Relaxed structures from a DFT study of Hf(MeCp)2Me(OMe) adsorbed on TiN(111), with a full layer of O in the places of the next N, and H on one O in three

They can include metastable forms and reference structures, such as a clean host or a free molecule. Learned potentials proposed many of the starting structures, and made any amorphous part.

A slab (C14H27HfN63O43Ti84), relaxed in r2SCAN+rVV10 with the first 84 atoms held:
232
Lattice="13.6884 0 0 -6.8442 11.8545 0 0 0 34" pbc="T T F"
O 4.563 0 5
O 1.629 0.565 5
O 12.385 1.129 5
O 9.452 1.694 5
O 6.518 2.258 5
O 3.585 2.822 5
O 0.652 3.387 5
O -2.281 3.951 5
O 8.474 4.516 5
O 5.541 5.08 5
O 2.607 5.645 5
O -0.326 6.21 5
O -3.259 6.774 5
O 7.496 7.338 5
O 4.563 7.903 5
O 1.63 8.467 5
O -1.304 9.032 5
O -4.237 9.597 5
O 6.518 10.161 5
O 3.585 10.726 5
O 0.652 11.29 5
Ti 9.126 0 5.95
Ti 6.192 0.565 5.95
Ti 3.259 1.129 5.95
Ti 0.326 1.694 5.95
Ti 11.081 2.258 5.95
Ti 8.148 2.822 5.95
Ti 5.215 3.387 5.95
Ti 2.281 3.951 5.95
Ti -0.652 4.516 5.95
Ti 10.103 5.08 5.95
Ti 7.17 5.645 5.95
Ti 4.237 6.21 5.95
Ti 1.304 6.774 5.95
Ti -1.63 7.338 5.95
Ti -4.563 7.903 5.95
Ti 6.192 8.467 5.95
Ti 3.259 9.032 5.95
Ti 0.326 9.597 5.95
Ti -2.607 10.161 5.95
Ti -5.541 10.726 5.95
Ti 5.215 11.29 5.95
N 0 0 7.17
N 10.755 0.565 7.17
N 7.822 1.129 7.17
N 4.889 1.694 7.17
N 1.956 2.258 7.17
N -0.978 2.822 7.17
N 9.777 3.387 7.17
N 6.844 3.951 7.17
N 3.911 4.516 7.17
N 0.978 5.08 7.17
N -1.956 5.645 7.17
N 8.8 6.21 7.17
N 5.867 6.774 7.17
N 2.933 7.338 7.17
N 0 7.903 7.17
N -2.933 8.467 7.17
N 7.822 9.032 7.17
N 4.889 9.597 7.17
N 1.956 10.161 7.17
N -0.978 10.726 7.17
N -3.911 11.29 7.17
Ti 4.563 0 8.389
Ti 1.629 0.565 8.389
Ti 12.385 1.129 8.389
Ti 9.452 1.694 8.389
Ti 6.518 2.258 8.389
Ti 3.585 2.822 8.389
Ti 0.652 3.387 8.389
Ti -2.281 3.951 8.389
Ti 8.474 4.516 8.389
Ti 5.541 5.08 8.389
Ti 2.607 5.645 8.389
Ti -0.326 6.21 8.389
Ti -3.259 6.774 8.389
Ti 7.496 7.338 8.389
Ti 4.563 7.903 8.389
Ti 1.63 8.467 8.389
Ti -1.304 9.032 8.389
Ti -4.237 9.597 8.389
Ti 6.518 10.161 8.389
Ti 3.585 10.726 8.389
Ti 0.652 11.29 8.389
N 9.124 0.001 9.613
N 6.199 0.564 9.614
N 3.261 1.125 9.612
N 0.324 1.695 9.613
N 11.088 2.257 9.613
N 8.15 2.817 9.612
N 5.213 3.388 9.612
N 2.287 3.952 9.612
N -0.65 4.513 9.612
N 10.104 5.081 9.612
N 7.178 5.644 9.611
N 4.238 6.206 9.611
N 1.302 6.777 9.614
N -1.623 7.34 9.614
N -4.559 7.899 9.612
N 6.192 8.47 9.611
N 3.266 9.033 9.613
N 0.329 9.592 9.614
N -2.608 10.162 9.614
N -5.533 10.726 9.612
N 5.216 11.286 9.611
Ti 10.761 0.563 10.835
Ti 4.894 1.69 10.834
Ti 1.959 2.257 10.833
Ti -0.972 2.824 10.848
Ti 9.783 3.384 10.833
Ti 6.848 3.948 10.831
Ti 3.914 4.515 10.85
Ti 0.983 5.079 10.836
Ti -1.951 5.644 10.836
Ti 8.807 6.208 10.849
Ti 5.874 6.77 10.828
Ti 2.936 7.339 10.834
Ti -2.927 8.465 10.84
Ti 7.829 9.03 10.833
Ti 1.963 10.156 10.839
Ti -0.972 10.723 10.836
Ti -6.839 11.851 10.832
Ti 7.827 1.126 10.851
Ti 0.002 7.902 10.852
Ti 4.893 9.596 10.851
Ti -3.906 11.29 10.853
N 1.642 0.555 12.065
N 12.389 1.135 12.067
N 9.444 1.688 12.066
N 6.531 2.247 12.067
N 3.59 2.834 12.068
N 0.643 3.382 12.067
N -2.268 3.941 12.067
N 8.481 4.525 12.064
N 5.532 5.072 12.06
N 2.618 5.634 12.066
N -0.32 6.222 12.07
N -3.268 6.769 12.07
N 7.511 7.329 12.062
N 4.565 7.913 12.062
N 1.628 8.464 12.075
N -1.29 9.023 12.073
N -4.23 9.605 12.07
N 6.513 10.158 12.06
N 3.598 10.712 12.07
N 0.658 11.3 12.07
N -2.289 11.848 12.068
Ti 3.276 1.207 13.25
Ti 0.388 1.639 13.242
Ti 11.006 2.23 13.25
Ti 8.167 2.9 13.25
Ti 5.28 3.334 13.248
Ti -0.634 4.596 13.25
Ti 10.168 5.028 13.246
Ti 7.097 5.614 13.237
Ti 4.253 6.283 13.238
Ti 1.371 6.723 13.249
Ti 6.244 8.429 13.236
Ti -5.611 10.695 13.244
Ti 2.346 11.801 13.248
Ti 6.116 0.536 13.253
Ti 2.205 3.923 13.253
Ti -1.706 7.312 13.255
Ti -4.549 7.979 13.254
Ti 3.204 9.01 13.279
Ti 0.346 9.673 13.253
Ti -2.544 10.109 13.255
Ti 5.227 11.345 13.255
O 5.868 6.77 14.246
O 0.001 -0.001 14.265
O 10.762 0.566 14.263
O 4.895 1.693 14.267
O 1.957 2.252 14.269
O 9.784 3.384 14.268
O 6.85 3.952 14.265
O 0.984 5.078 14.27
O -1.951 5.641 14.272
O 2.944 7.331 14.271
O -2.934 8.466 14.28
O 7.823 9.027 14.276
O 1.965 10.16 14.276
O -0.97 10.723 14.271
O 7.827 1.127 14.382
O -0.972 2.82 14.382
O 3.918 4.516 14.38
O 8.798 6.197 14.385
O 0.006 7.9 14.385
O 4.919 9.578 14.386
O -3.906 11.299 14.379
H 7.821 1.129 15.345
H -0.966 2.835 15.344
H 3.929 4.528 15.343
H 8.782 6.132 15.347
H 0.015 7.899 15.348
H -3.91 11.334 15.346
H 5.082 9.554 15.379
H 6.879 7.153 16.018
H -6.148 11.654 16.248
H -4.412 9.597 16.434
H 4.26 7.191 16.479
H 5.048 11.809 16.525
H 3.592 10.809 16.567
O 5.34 9.799 16.979
C 6.94 7.123 17.095
C 4.557 10.985 17.053
C -5.695 11.286 17.16
C -4.78 10.199 17.255
C 4.392 6.888 17.518
H 9.122 7.298 17.53
H 4.068 5.846 17.614
C 8.108 7.203 17.891
C 5.814 7.03 17.951
H -0.739 1.279 18.11
H 3.721 7.492 18.133
H 4.378 11.275 18.093
Hf 6.845 9.326 18.231
C -5.964 11.758 18.461
C -4.468 10.022 18.627
C 0.067 1.103 18.823
H 0.702 1.995 18.828
H -3.802 9.278 19.035
C 7.708 7.19 19.246
C 6.296 7.087 19.279
C -5.219 10.956 19.366
H -0.37 1.01 19.818
H 4.707 9.36 20.045
H 8.358 7.262 20.106
C 5.686 9.854 20.084
H 5.689 7.063 20.171
H 5.504 10.93 20.162
H -5.226 11.06 20.441
H 6.159 9.543 21.021

A slab (C14H27HfN63O43Ti84), relaxed in r2SCAN+rVV10 with the first 84 atoms held:
232
Lattice="13.6884 0 0 -6.8442 11.8545 0 0 0 34" pbc="T T F"
O 4.563 0 5
O 1.629 0.565 5
O 12.385 1.129 5
O 9.452 1.694 5
O 6.518 2.258 5
O 3.585 2.822 5
O 0.652 3.387 5
O -2.281 3.951 5
O 8.474 4.516 5
O 5.541 5.08 5
O 2.607 5.645 5
O -0.326 6.21 5
O -3.259 6.774 5
O 7.496 7.338 5
O 4.563 7.903 5
O 1.63 8.467 5
O -1.304 9.032 5
O -4.237 9.597 5
O 6.518 10.161 5
O 3.585 10.726 5
O 0.652 11.29 5
Ti 9.126 0 5.95
Ti 6.192 0.565 5.95
Ti 3.259 1.129 5.95
Ti 0.326 1.694 5.95
Ti 11.081 2.258 5.95
Ti 8.148 2.822 5.95
Ti 5.215 3.387 5.95
Ti 2.281 3.951 5.95
Ti -0.652 4.516 5.95
Ti 10.103 5.08 5.95
Ti 7.17 5.645 5.95
Ti 4.237 6.21 5.95
Ti 1.304 6.774 5.95
Ti -1.63 7.338 5.95
Ti -4.563 7.903 5.95
Ti 6.192 8.467 5.95
Ti 3.259 9.032 5.95
Ti 0.326 9.597 5.95
Ti -2.607 10.161 5.95
Ti -5.541 10.726 5.95
Ti 5.215 11.29 5.95
N 0 0 7.17
N 10.755 0.565 7.17
N 7.822 1.129 7.17
N 4.889 1.694 7.17
N 1.956 2.258 7.17
N -0.978 2.822 7.17
N 9.777 3.387 7.17
N 6.844 3.951 7.17
N 3.911 4.516 7.17
N 0.978 5.08 7.17
N -1.956 5.645 7.17
N 8.8 6.21 7.17
N 5.867 6.774 7.17
N 2.933 7.338 7.17
N 0 7.903 7.17
N -2.933 8.467 7.17
N 7.822 9.032 7.17
N 4.889 9.597 7.17
N 1.956 10.161 7.17
N -0.978 10.726 7.17
N -3.911 11.29 7.17
Ti 4.563 0 8.389
Ti 1.629 0.565 8.389
Ti 12.385 1.129 8.389
Ti 9.452 1.694 8.389
Ti 6.518 2.258 8.389
Ti 3.585 2.822 8.389
Ti 0.652 3.387 8.389
Ti -2.281 3.951 8.389
Ti 8.474 4.516 8.389
Ti 5.541 5.08 8.389
Ti 2.607 5.645 8.389
Ti -0.326 6.21 8.389
Ti -3.259 6.774 8.389
Ti 7.496 7.338 8.389
Ti 4.563 7.903 8.389
Ti 1.63 8.467 8.389
Ti -1.304 9.032 8.389
Ti -4.237 9.597 8.389
Ti 6.518 10.161 8.389
Ti 3.585 10.726 8.389
Ti 0.652 11.29 8.389
N 9.125 0.001 9.613
N 6.199 0.564 9.613
N 3.262 1.125 9.613
N 0.326 1.694 9.612
N 11.089 2.257 9.612
N 8.15 2.818 9.611
N 5.212 3.388 9.612
N 2.288 3.952 9.613
N -0.65 4.512 9.612
N 10.103 5.083 9.611
N 7.177 5.646 9.611
N 4.239 6.205 9.612
N 1.303 6.776 9.613
N -1.622 7.34 9.613
N -4.561 7.9 9.612
N 6.191 8.469 9.613
N 3.266 9.033 9.613
N 0.328 9.593 9.613
N -2.608 10.162 9.614
N -5.533 10.725 9.613
N 5.217 11.285 9.613
Ti 10.76 0.562 10.834
Ti 4.895 1.69 10.835
Ti 1.959 2.256 10.835
Ti -0.969 2.82 10.849
Ti 9.786 3.383 10.827
Ti 6.847 3.951 10.829
Ti 0.984 5.078 10.834
Ti -1.951 5.645 10.834
Ti 5.871 6.771 10.834
Ti 2.938 7.338 10.836
Ti -2.928 8.463 10.837
Ti 7.828 9.031 10.835
Ti 1.962 10.158 10.837
Ti -0.974 10.725 10.837
Ti -6.838 11.851 10.834
Ti 7.828 1.128 10.852
Ti 3.914 4.514 10.85
Ti 8.805 6.209 10.85
Ti 0.006 7.903 10.853
Ti 4.895 9.595 10.852
Ti -3.904 11.29 10.85
N 1.644 0.553 12.068
N 12.392 1.14 12.067
N 9.447 1.686 12.063
N 6.529 2.247 12.064
N 3.592 2.833 12.068
N 0.644 3.382 12.067
N -2.268 3.942 12.064
N 8.48 4.526 12.057
N 5.534 5.075 12.066
N 2.621 5.635 12.069
N -0.318 6.219 12.068
N -3.267 6.77 12.064
N 7.509 7.329 12.065
N 4.569 7.913 12.068
N 1.621 8.462 12.069
N -1.29 9.022 12.069
N -4.231 9.601 12.071
N 6.511 10.156 12.067
N 3.597 10.717 12.07
N 0.658 11.301 12.072
N -2.288 11.848 12.071
Ti 3.28 1.207 13.25
Ti 0.392 1.64 13.247
Ti 11.007 2.232 13.248
Ti 8.164 2.895 13.231
Ti 5.284 3.336 13.248
Ti -0.633 4.593 13.249
Ti 10.156 5.042 13.242
Ti 1.37 6.719 13.249
Ti -1.703 7.31 13.248
Ti 6.256 8.412 13.243
Ti -2.544 10.104 13.248
Ti 5.234 11.368 13.249
Ti 6.12 0.537 13.262
Ti 2.206 3.923 13.252
Ti 7.11 5.621 13.252
Ti 4.259 6.286 13.25
Ti -4.543 7.959 13.259
Ti 3.184 9.002 13.252
Ti 0.345 9.675 13.253
Ti -5.616 10.697 13.25
Ti 2.344 11.803 13.258
O 10.764 0.567 14.272
O 4.897 1.696 14.273
O 1.963 2.255 14.271
O 9.792 3.389 14.255
O 6.852 3.951 14.262
O 0.984 5.078 14.271
O -1.951 5.638 14.269
O 5.878 6.769 14.274
O 2.942 7.334 14.273
O -2.927 8.462 14.275
O 7.828 9.033 14.266
O 1.965 10.157 14.271
O -0.974 10.72 14.271
O -6.836 11.852 14.27
O 7.828 1.131 14.368
O -0.971 2.82 14.386
O 3.916 4.513 14.382
O 8.805 6.183 14.379
O 0.004 7.898 14.383
O 4.895 9.593 14.382
O -3.905 11.286 14.382
H 7.857 1.274 15.329
H -0.941 2.814 15.348
H 3.916 4.51 15.344
H 0 7.893 15.345
H 4.889 9.596 15.344
H -3.901 11.288 15.344
H 8.707 6.06 15.368
H 8.916 2.708 16.193
H 11.037 4.272 16.235
H 7.992 7.919 16.175
H -2.817 6.979 16.408
H 7.175 2.81 16.581
H 5.729 5.095 16.723
C 8.182 2.723 17.002
O 8.278 6.03 16.965
C 7.707 7.325 17.045
H 6.612 7.268 17.066
C 10.965 4.353 17.311
H 4.663 3.896 17.47
C -2.522 6.931 17.456
H -1.461 7.197 17.511
H 8.255 1.788 17.569
C 5.2 4.831 17.646
H 4.467 5.616 17.847
H 8.053 7.847 17.943
H 10.767 2.235 17.98
C -2.729 5.569 18.029
H -3.075 7.692 18.009
C 10.805 3.283 18.233
Hf 8.63 4.543 18.254
C 6.147 4.666 18.796
H 6.327 2.461 18.953
C 6.622 3.436 19.308
C -2.958 5.252 19.391
H 6.636 6.753 19.396
C 10.67 3.835 19.52
C 6.784 5.694 19.536
H -3.012 5.968 20.199
C 7.556 3.697 20.336
H 10.535 3.288 20.44
C 7.657 5.104 20.477
H 8.079 2.958 20.922
H 8.267 5.631 21.193

A slab (C14H27HfN63O43Ti84), relaxed in r2SCAN+rVV10 with the first 84 atoms held:
232
Lattice="13.6884 0 0 -6.8442 11.8545 0 0 0 34" pbc="T T F"
O 4.563 0 5
O 1.629 0.565 5
O 12.385 1.129 5
O 9.452 1.694 5
O 6.518 2.258 5
O 3.585 2.822 5
O 0.652 3.387 5
O -2.281 3.951 5
O 8.474 4.516 5
O 5.541 5.08 5
O 2.607 5.645 5
O -0.326 6.21 5
O -3.259 6.774 5
O 7.496 7.338 5
O 4.563 7.903 5
O 1.63 8.467 5
O -1.304 9.032 5
O -4.237 9.597 5
O 6.518 10.161 5
O 3.585 10.726 5
O 0.652 11.29 5
Ti 9.126 0 5.95
Ti 6.192 0.565 5.95
Ti 3.259 1.129 5.95
Ti 0.326 1.694 5.95
Ti 11.081 2.258 5.95
Ti 8.148 2.822 5.95
Ti 5.215 3.387 5.95
Ti 2.281 3.951 5.95
Ti -0.652 4.516 5.95
Ti 10.103 5.08 5.95
Ti 7.17 5.645 5.95
Ti 4.237 6.21 5.95
Ti 1.304 6.774 5.95
Ti -1.63 7.338 5.95
Ti -4.563 7.903 5.95
Ti 6.192 8.467 5.95
Ti 3.259 9.032 5.95
Ti 0.326 9.597 5.95
Ti -2.607 10.161 5.95
Ti -5.541 10.726 5.95
Ti 5.215 11.29 5.95
N 0 0 7.17
N 10.755 0.565 7.17
N 7.822 1.129 7.17
N 4.889 1.694 7.17
N 1.956 2.258 7.17
N -0.978 2.822 7.17
N 9.777 3.387 7.17
N 6.844 3.951 7.17
N 3.911 4.516 7.17
N 0.978 5.08 7.17
N -1.956 5.645 7.17
N 8.8 6.21 7.17
N 5.867 6.774 7.17
N 2.933 7.338 7.17
N 0 7.903 7.17
N -2.933 8.467 7.17
N 7.822 9.032 7.17
N 4.889 9.597 7.17
N 1.956 10.161 7.17
N -0.978 10.726 7.17
N -3.911 11.29 7.17
Ti 4.563 0 8.389
Ti 1.629 0.565 8.389
Ti 12.385 1.129 8.389
Ti 9.452 1.694 8.389
Ti 6.518 2.258 8.389
Ti 3.585 2.822 8.389
Ti 0.652 3.387 8.389
Ti -2.281 3.951 8.389
Ti 8.474 4.516 8.389
Ti 5.541 5.08 8.389
Ti 2.607 5.645 8.389
Ti -0.326 6.21 8.389
Ti -3.259 6.774 8.389
Ti 7.496 7.338 8.389
Ti 4.563 7.903 8.389
Ti 1.63 8.467 8.389
Ti -1.304 9.032 8.389
Ti -4.237 9.597 8.389
Ti 6.518 10.161 8.389
Ti 3.585 10.726 8.389
Ti 0.652 11.29 8.389
N 9.126 0.001 9.612
N 6.2 0.565 9.611
N 3.26 1.125 9.612
N 0.325 1.695 9.614
N 11.088 2.258 9.614
N 8.15 2.819 9.611
N 5.214 3.39 9.612
N 2.289 3.952 9.613
N -0.65 4.511 9.613
N 10.102 5.082 9.613
N 7.178 5.646 9.613
N 4.24 6.206 9.612
N 1.304 6.774 9.612
N -1.623 7.338 9.612
N -4.561 7.9 9.613
N 6.192 8.469 9.614
N 3.268 9.032 9.613
N 0.329 9.591 9.611
N -2.61 10.162 9.611
N -5.535 10.726 9.613
N 5.217 11.286 9.614
Ti 10.759 0.562 10.836
Ti 7.829 1.129 10.85
Ti 4.894 1.691 10.829
Ti 1.96 2.257 10.835
Ti 9.782 3.384 10.835
Ti 6.85 3.953 10.834
Ti 0.984 5.076 10.834
Ti -1.951 5.643 10.834
Ti 5.874 6.771 10.835
Ti 2.939 7.337 10.836
Ti 0.007 7.9 10.85
Ti -2.927 8.463 10.835
Ti 7.827 9.032 10.838
Ti 1.965 10.156 10.832
Ti -0.974 10.722 10.827
Ti -6.839 11.851 10.838
Ti -0.973 2.82 10.853
Ti 3.918 4.516 10.852
Ti 8.805 6.21 10.851
Ti 4.896 9.595 10.852
Ti -3.908 11.289 10.851
N 1.643 0.552 12.07
N 12.391 1.139 12.07
N 9.443 1.687 12.066
N 6.531 2.25 12.061
N 3.592 2.833 12.066
N 0.645 3.381 12.068
N -2.268 3.941 12.067
N 8.479 4.523 12.071
N 5.534 5.076 12.068
N 2.622 5.634 12.068
N -0.319 6.219 12.068
N -3.267 6.768 12.067
N 7.51 7.328 12.07
N 4.57 7.914 12.07
N 1.625 8.46 12.064
N -1.291 9.019 12.062
N -4.233 9.608 12.069
N 6.513 10.157 12.073
N 3.596 10.717 12.071
N 0.659 11.297 12.058
N -2.287 11.849 12.06
Ti 6.13 0.541 13.244
Ti 3.279 1.202 13.245
Ti 0.394 1.64 13.249
Ti 11.006 2.228 13.248
Ti 5.28 3.332 13.244
Ti -0.632 4.594 13.25
Ti 10.169 5.026 13.246
Ti 1.371 6.72 13.247
Ti -4.541 7.981 13.25
Ti 6.259 8.413 13.249
Ti 0.344 9.667 13.233
Ti -2.546 10.11 13.239
Ti 8.161 2.881 13.256
Ti 2.207 3.923 13.253
Ti 7.096 5.612 13.254
Ti 4.258 6.288 13.251
Ti -1.704 7.311 13.253
Ti 3.182 9.007 13.253
Ti -5.613 10.699 13.269
Ti 5.231 11.368 13.252
Ti 2.332 11.811 13.256
O 0.004 0 14.274
O 10.756 0.563 14.279
O 4.902 1.692 14.259
O 1.968 2.255 14.271
O 9.787 3.387 14.265
O 6.851 3.945 14.278
O 0.986 5.078 14.271
O -1.949 5.641 14.27
O 5.875 6.769 14.273
O 2.94 7.336 14.271
O -2.921 8.467 14.27
O 7.83 9.026 14.274
O 1.957 10.158 14.272
O -0.962 10.719 14.256
O 7.809 1.113 14.363
O -0.972 2.819 14.382
O 3.919 4.514 14.38
O 8.807 6.207 14.383
O 0.007 7.897 14.383
O 4.892 9.594 14.386
O -3.894 11.292 14.375
H -0.961 2.817 15.344
H 3.931 4.515 15.343
H 8.812 6.219 15.345
H 0.022 7.872 15.346
H 4.894 9.592 15.348
H -3.762 11.347 15.335
H 7.702 1.097 15.362
H -1.937 11.237 16.207
H 9.547 1.904 16.287
H 0.372 9.949 16.305
H 2.78 11.184 16.52
H 4.227 0.98 16.598
H 5.766 3.47 16.708
H 8.461 3.211 16.773
O 7.69 1.295 16.949
C 4.611 0.047 17.022
C 8.786 2.193 17.015
H 4.071 3.258 17.169
C 0.398 10.045 17.381
C 5.054 3.564 17.534
H 3.477 9.983 17.609
C 2.841 10.873 17.564
H -3.029 11.422 17.604
H 5.002 4.621 17.812
H 9.239 2.186 18.01
H -1.636 9.388 18.013
C 1.495 10.547 18.116
H 3.339 11.657 18.137
Hf 6.458 0.423 18.258
C -0.667 9.779 18.282
C 5.448 2.721 18.706
H 3.612 1.544 19.118
H 7.559 3.308 19.062
C 6.713 2.699 19.339
C 4.636 1.769 19.371
C 1.08 10.657 19.466
C -0.247 10.152 19.572
H 1.696 11.004 20.284
C 5.397 1.152 20.388
C 6.695 1.726 20.363
H -0.823 10.069 20.481
H 7.509 1.49 21.031
H 5.047 0.398 21.075

A slab (C14H27HfN63O43Ti84), relaxed in r2SCAN+rVV10 with the first 84 atoms held:
232
Lattice="13.6884 0 0 -6.8442 11.8545 0 0 0 34" pbc="T T F"
O 4.563 0 5
O 1.629 0.565 5
O 12.385 1.129 5
O 9.452 1.694 5
O 6.518 2.258 5
O 3.585 2.822 5
O 0.652 3.387 5
O -2.281 3.951 5
O 8.474 4.516 5
O 5.541 5.08 5
O 2.607 5.645 5
O -0.326 6.21 5
O -3.259 6.774 5
O 7.496 7.338 5
O 4.563 7.903 5
O 1.63 8.467 5
O -1.304 9.032 5
O -4.237 9.597 5
O 6.518 10.161 5
O 3.585 10.726 5
O 0.652 11.29 5
Ti 9.126 0 5.95
Ti 6.192 0.565 5.95
Ti 3.259 1.129 5.95
Ti 0.326 1.694 5.95
Ti 11.081 2.258 5.95
Ti 8.148 2.822 5.95
Ti 5.215 3.387 5.95
Ti 2.281 3.951 5.95
Ti -0.652 4.516 5.95
Ti 10.103 5.08 5.95
Ti 7.17 5.645 5.95
Ti 4.237 6.21 5.95
Ti 1.304 6.774 5.95
Ti -1.63 7.338 5.95
Ti -4.563 7.903 5.95
Ti 6.192 8.467 5.95
Ti 3.259 9.032 5.95
Ti 0.326 9.597 5.95
Ti -2.607 10.161 5.95
Ti -5.541 10.726 5.95
Ti 5.215 11.29 5.95
N 0 0 7.17
N 10.755 0.565 7.17
N 7.822 1.129 7.17
N 4.889 1.694 7.17
N 1.956 2.258 7.17
N -0.978 2.822 7.17
N 9.777 3.387 7.17
N 6.844 3.951 7.17
N 3.911 4.516 7.17
N 0.978 5.08 7.17
N -1.956 5.645 7.17
N 8.8 6.21 7.17
N 5.867 6.774 7.17
N 2.933 7.338 7.17
N 0 7.903 7.17
N -2.933 8.467 7.17
N 7.822 9.032 7.17
N 4.889 9.597 7.17
N 1.956 10.161 7.17
N -0.978 10.726 7.17
N -3.911 11.29 7.17
Ti 4.563 0 8.389
Ti 1.629 0.565 8.389
Ti 12.385 1.129 8.389
Ti 9.452 1.694 8.389
Ti 6.518 2.258 8.389
Ti 3.585 2.822 8.389
Ti 0.652 3.387 8.389
Ti -2.281 3.951 8.389
Ti 8.474 4.516 8.389
Ti 5.541 5.08 8.389
Ti 2.607 5.645 8.389
Ti -0.326 6.21 8.389
Ti -3.259 6.774 8.389
Ti 7.496 7.338 8.389
Ti 4.563 7.903 8.389
Ti 1.63 8.467 8.389
Ti -1.304 9.032 8.389
Ti -4.237 9.597 8.389
Ti 6.518 10.161 8.389
Ti 3.585 10.726 8.389
Ti 0.652 11.29 8.389
N 9.125 0.001 9.612
N 6.199 0.565 9.613
N 3.261 1.124 9.611
N 0.324 1.694 9.613
N 11.087 2.257 9.612
N 8.149 2.818 9.613
N 5.214 3.389 9.612
N 2.289 3.951 9.611
N -0.651 4.511 9.611
N 10.101 5.082 9.612
N 7.176 5.645 9.614
N 4.239 6.205 9.613
N 1.303 6.776 9.612
N -1.623 7.34 9.612
N -4.561 7.899 9.613
N 6.19 8.467 9.615
N 3.267 9.032 9.614
N 0.329 9.593 9.612
N -2.609 10.162 9.612
N -5.534 10.725 9.614
N 5.218 11.285 9.613
Ti 10.759 0.562 10.836
Ti 7.83 1.125 10.848
Ti 4.895 1.69 10.832
Ti 1.958 2.255 10.832
Ti -0.975 2.819 10.848
Ti 9.783 3.383 10.833
Ti 6.847 3.949 10.836
Ti 0.982 5.075 10.829
Ti -1.952 5.644 10.831
Ti 5.87 6.769 10.84
Ti 2.94 7.337 10.835
Ti 0.006 7.903 10.85
Ti -2.927 8.464 10.833
Ti 7.824 9.03 10.836
Ti 1.962 10.156 10.835
Ti -0.973 10.724 10.833
Ti -6.838 11.85 10.838
Ti 3.917 4.515 10.851
Ti 8.803 6.209 10.851
Ti 4.895 9.598 10.852
Ti -3.905 11.289 10.852
N 1.64 0.553 12.068
N 12.392 1.139 12.07
N 9.443 1.687 12.066
N 6.529 2.25 12.067
N 3.592 2.829 12.061
N 0.644 3.38 12.062
N -2.27 3.941 12.063
N 8.479 4.526 12.067
N 5.53 5.076 12.071
N 2.623 5.637 12.063
N -0.321 6.221 12.061
N -3.267 6.768 12.067
N 7.509 7.327 12.07
N 4.567 7.905 12.076
N 1.623 8.463 12.066
N -1.289 9.021 12.068
N -4.231 9.606 12.068
N 6.51 10.154 12.072
N 3.6 10.713 12.07
N 0.658 11.3 12.068
N -2.288 11.848 12.065
Ti 6.117 0.539 13.247
Ti 3.272 1.201 13.24
Ti 11.007 2.229 13.249
Ti 8.166 2.899 13.248
Ti 2.226 3.926 13.24
Ti -0.636 4.592 13.235
Ti 10.168 5.026 13.247
Ti 1.367 6.724 13.236
Ti -2.542 10.107 13.248
Ti 2.349 11.8 13.246
Ti 0.392 1.645 13.25
Ti 5.264 3.349 13.253
Ti 7.095 5.616 13.254
Ti 4.251 6.265 13.279
Ti -1.705 7.309 13.252
Ti -4.545 7.98 13.251
Ti 6.256 8.411 13.25
Ti 3.185 9 13.254
Ti 0.345 9.675 13.252
Ti -5.614 10.697 13.257
Ti 5.234 11.367 13.253
O 0.986 5.082 14.247
O 0.011 0.003 14.279
O 10.762 0.563 14.272
O 4.899 1.692 14.266
O 1.963 2.258 14.275
O 9.784 3.384 14.268
O 6.855 3.945 14.264
O -1.945 5.639 14.264
O 5.874 6.768 14.276
O 2.934 7.334 14.272
O -2.925 8.463 14.267
O 7.828 9.027 14.27
O 1.963 10.158 14.27
O -0.972 10.727 14.269
O 7.828 1.125 14.382
O -0.978 2.828 14.384
O 3.891 4.495 14.391
O 8.807 6.205 14.383
O 0.007 7.896 14.38
O 4.894 9.591 14.385
O -3.901 11.278 14.375
H 7.849 1.109 15.344
H -1.025 2.871 15.345
H 8.816 6.206 15.345
H 0.018 7.877 15.343
H 4.895 9.581 15.348
H -3.88 11.263 15.342
H 3.788 4.35 15.38
H 0.766 4.033 16.02
H 4.213 1.107 16.188
H 1.547 0.703 16.399
H 5.681 3.086 16.482
H 2.195 6.227 16.47
H 5.657 4.847 16.632
O 3.847 3.928 16.988
C 3.667 0.894 17.099
C 5.269 3.919 17.062
C 0.717 3.993 17.098
C 2.261 0.697 17.212
H -0.302 2.057 17.543
C 1.886 6.271 17.514
H 1.183 7.104 17.625
H 6.27 1.231 17.853
C 0.166 2.964 17.898
C 1.249 4.994 17.95
H 5.612 3.843 18.098
H 2.766 6.509 18.116
Hf 2.638 2.893 18.218
C 4.233 0.848 18.389
C 1.97 0.505 18.587
C 5.69 0.892 18.711
H 0.992 0.329 19.009
H -0.798 11.748 18.977
C 3.172 0.632 19.309
C 0.379 3.308 19.251
C 1.05 4.555 19.279
H 5.912 1.548 19.554
H 0.1 2.72 20.113
C 3.686 3.546 20.097
H 3.812 4.635 20.075
H 4.684 3.108 20.198
H 1.362 5.081 20.169
H 3.279 0.564 20.382
H 3.143 3.311 21.018
